Relaxed surfaces of Ca2AgSi2 (C2/m)

Miller indices refer to the conventional cell with roughly a = 10.8 Å, b = 4.4 Å, c = 10.6 Å, beta = 118.5°. A slab's termination, or an adsorbate's site, needn't be the most stable one. Unless it was free, the lattice is the bulk crystal's, which may come from another functional.

A (010) slab with Ca2 beyond the crystal's formula (20 Ag, 42 Ca and 40 Si atoms), relaxed in r2SCAN:
102
Lattice="10.7052 0 0 0.5416 18.5877 0 0 0 28.3186" pbc="T T F"
Ca 4.128 12.354 7.824
Si 2.047 13.425 9.614
Ca 7.043 1.132 9.74
Si 7.068 4.223 9.692
Si 9.249 5.054 9.693
Ca 9.27 8.155 9.72
Si 4.984 10.254 9.699
Si 4.23 14.477 9.734
Ca 4.228 17.522 9.748
Si 10.07 0.915 9.838
Ca 3.936 3.129 9.8
Ca 1.667 6.164 9.792
Si 6.258 8.324 9.791
Ca 9.51 12.4 9.791
Ca 7.345 15.459 9.802
Si 1.176 17.635 9.837
Ag 0.47 3.242 9.881
Ag 5.121 6.044 9.886
Ca 1.88 10.314 9.858
Ag 6.246 12.563 9.886
Ag 10.807 15.272 9.859
Si 4.667 1.015 11.801
Si 0.94 8.261 11.826
Si 10.249 10.283 11.82
Si 6.602 17.596 11.799
Si 1.768 4.067 11.924
Si 3.82 5.225 11.918
Ca 7.131 10.282 11.948
Ag 0.983 12.555 11.924
Si 9.487 14.501 11.939
Ca 1.536 0.996 11.987
Ca 9.168 3.031 12.044
Ag 6.072 3.266 11.959
Ag 10.249 6.017 11.971
Ca 7.157 6.266 12.025
Ca 4.101 8.294 11.964
Ca 4.115 12.352 12.008
Si 7.422 13.381 11.968
Ag 5.195 15.365 11.972
Ca 2.083 15.523 11.992
Ca 9.716 17.577 11.983
Ca 3.861 3.048 14.146
Ag 4.927 6.026 14.146
Ca 1.744 10.254 14.141
Si 2.053 13.369 14.137
Ca 6.821 0.958 14.158
Si 9.998 0.972 14.165
Ag 0.688 3.267 14.163
Si 7.107 4.082 14.167
Si 9.194 5.218 14.182
Ca 1.749 6.245 14.161
Si 6.323 8.319 14.155
Ca 9.503 8.334 14.177
Si 4.924 10.269 14.163
Ca 9.498 12.343 14.157
Ag 6.32 12.562 14.173
Si 4.139 14.505 14.152
Ag 10.559 15.321 14.155
Ca 7.386 15.539 14.172
Si 1.249 17.615 14.154
Ca 4.426 17.629 14.161
Ca 1.531 1.01 16.336
Ca 9.164 3.065 16.326
Ag 6.052 3.222 16.347
Ca 7.132 6.235 16.311
Ca 4.089 12.322 16.293
Ag 0.998 12.571 16.347
Ca 2.079 15.556 16.275
Ca 9.711 17.591 16.332
Si 1.76 4.087 16.38
Si 3.825 5.206 16.35
Ag 10.264 6.033 16.395
Ca 4.116 8.306 16.371
Ca 7.146 10.293 16.355
Si 7.427 13.362 16.401
Si 9.478 14.52 16.394
Ag 5.175 15.321 16.359
Si 4.644 0.992 16.52
Si 0.998 8.305 16.499
Si 10.307 10.327 16.492
Si 6.58 17.573 16.518
Ag 5.001 6.024 18.433
Ag 6.126 12.544 18.433
Ag 10.777 15.346 18.438
Si 10.07 0.953 18.482
Ca 3.902 3.129 18.517
Ag 0.44 3.316 18.46
Ca 1.737 6.188 18.527
Ca 9.367 8.274 18.46
Si 4.989 10.264 18.528
Ca 9.58 12.424 18.527
Ca 7.31 15.459 18.518
Si 1.177 17.673 18.481
Ca 7.019 1.066 18.57
Si 7.017 4.111 18.585
Si 6.263 8.333 18.619
Ca 1.977 10.433 18.599
Si 1.998 13.534 18.626
Si 4.179 14.365 18.626
Ca 4.204 17.455 18.579
Si 9.2 5.163 18.704
Ca 7.119 6.234 20.495

A (010) slab (10 Ag, 20 Ca and 20 Si atoms), relaxed in r2SCAN:
50
Lattice="10.5924 0 0 5.1359 9.3928 0 0 0 23.8857" pbc="T T F"
Ca 10.411 2.022 7.525
Si 7.707 3.54 7.462
Si 8.021 5.853 7.462
Ca 5.317 7.371 7.525
Ca 7.173 0.265 7.596
Si 12.036 4.578 7.638
Si 3.692 4.815 7.638
Ca 8.555 9.128 7.596
Ag 5.193 2.72 7.672
Ag 10.535 6.673 7.672
Si 1.214 0.126 9.575
Si 14.515 9.267 9.575
Si 5.285 1.179 9.708
Ag 8.079 2.198 9.74
Ag 7.65 7.195 9.74
Si 10.443 8.214 9.708
Ca 2.704 2.862 9.771
Ca 5.968 4.587 9.821
Ca 9.761 4.806 9.821
Ca 13.024 6.531 9.771
Ca 7.2 0.171 11.943
Ca 10.453 1.745 11.943
Ag 5.096 2.513 11.943
Si 7.867 3.513 11.943
Si 11.971 4.544 11.943
Si 3.757 4.849 11.943
Si 7.862 5.88 11.943
Ag 10.632 6.879 11.943
Ca 5.276 7.647 11.943
Ca 8.529 9.222 11.943
Ag 8.079 2.198 14.145
Ca 2.704 2.862 14.115
Ca 5.968 4.587 14.065
Ca 9.761 4.806 14.065
Ca 13.024 6.531 14.115
Ag 7.65 7.195 14.145
Si 5.285 1.179 14.177
Si 10.443 8.214 14.177
Si 1.214 0.126 14.311
Si 14.515 9.267 14.311
Ag 5.193 2.72 16.214
Si 12.036 4.578 16.248
Si 3.692 4.815 16.248
Ag 10.535 6.673 16.214
Ca 7.173 0.265 16.29
Ca 8.555 9.128 16.29
Ca 10.411 2.022 16.361
Si 7.707 3.54 16.423
Si 8.021 5.853 16.423
Ca 5.317 7.371 16.361

A (010) slab with Ca4Si6 beyond the crystal's formula (18 Ag, 40 Ca and 42 Si atoms), relaxed in r2SCAN:
100
Lattice="10.7052 0 0 0.5416 18.5877 0 0 0 23.8857" pbc="T T F"
Si 9.53 14.352 7.447
Si 1.556 4.301 7.512
Si 3.791 5.115 7.497
Ca 3.878 8.137 7.521
Ca 7.289 10.419 7.512
Si 7.328 13.537 7.455
Ca 9.525 17.445 7.533
Ca 1.655 1.175 7.566
Ca 9.308 3.177 7.604
Si 10.402 5.995 7.625
Ca 7.184 6.217 7.58
Si 0.799 8.185 7.638
Si 10.259 10.128 7.614
Ag 0.73 12.431 7.638
Ca 4.209 12.428 7.576
Ca 1.88 15.417 7.575
Si 6.505 17.695 7.634
Si 4.681 0.979 7.692
Ag 5.738 3.356 7.707
Ag 5.396 15.358 7.662
Si 4.895 10.275 9.545
Si 9.994 0.996 9.584
Si 6.31 8.279 9.564
Si 1.221 17.577 9.564
Si 7.208 4.131 9.665
Ag 4.938 6.02 9.723
Ca 1.768 10.243 9.716
Ag 6.326 12.538 9.728
Si 2.04 13.329 9.671
Si 4.085 14.506 9.688
Ag 10.486 15.329 9.731
Ca 6.895 1.021 9.762
Ag 0.712 3.22 9.807
Si 9.327 5.261 9.761
Ca 1.794 6.238 9.841
Ca 9.416 8.293 9.834
Ca 9.413 12.312 9.778
Ca 7.389 15.543 9.824
Ca 4.331 17.59 9.772
Ca 3.788 3.046 9.855
Si 4.667 0.98 11.944
Ag 6.09 3.293 11.919
Si 3.873 5.227 11.945
Si 0.979 8.324 11.949
Ca 4.17 8.328 11.938
Ca 7.076 10.26 11.948
Si 10.268 10.264 11.937
Ca 4.118 12.333 11.928
Ag 0.93 12.555 11.871
Si 7.374 13.36 11.941
Si 9.456 14.5 11.914
Ca 2.006 15.523 11.904
Si 6.58 17.607 11.942
Ca 9.776 17.636 11.927
Ca 1.471 0.952 11.958
Ca 9.241 3.065 11.981
Si 1.791 4.087 11.971
Ag 10.317 6.032 12.015
Ca 7.129 6.255 11.957
Ag 5.157 15.295 11.967
Ca 9.453 12.35 14.044
Ca 7.459 15.542 14.031
Ca 6.916 0.998 14.114
Ca 3.858 3.045 14.062
Ca 1.834 6.275 14.107
Ca 1.831 10.295 14.052
Si 1.92 13.327 14.125
Ag 10.535 15.368 14.079
Ca 4.352 17.567 14.124
Ag 0.76 3.259 14.155
Si 7.162 4.082 14.197
Si 9.206 5.259 14.214
Ag 4.921 6.05 14.158
Ca 9.479 8.345 14.169
Ag 6.309 12.568 14.162
Si 4.039 14.456 14.22
Si 10.026 1.011 14.322
Si 6.352 8.313 14.341
Si 4.936 10.309 14.322
Si 1.253 17.592 14.301
Ag 5.85 3.23 16.224
Ag 10.517 6.157 16.248
Si 10.448 10.403 16.247
Ag 5.509 15.232 16.178
Si 6.566 17.608 16.194
Si 4.742 0.893 16.252
Ca 9.367 3.171 16.311
Ca 7.037 6.16 16.31
Si 0.988 8.46 16.272
Ca 4.063 12.371 16.306
Si 0.845 12.593 16.261
Ca 1.939 15.411 16.282
Ca 9.592 17.413 16.32
Ca 1.722 1.143 16.353
Si 1.717 4.236 16.439
Si 3.919 5.051 16.43
Ca 3.958 8.168 16.374
Ca 7.369 10.45 16.365
Si 7.455 13.473 16.389
Si 9.691 14.287 16.374
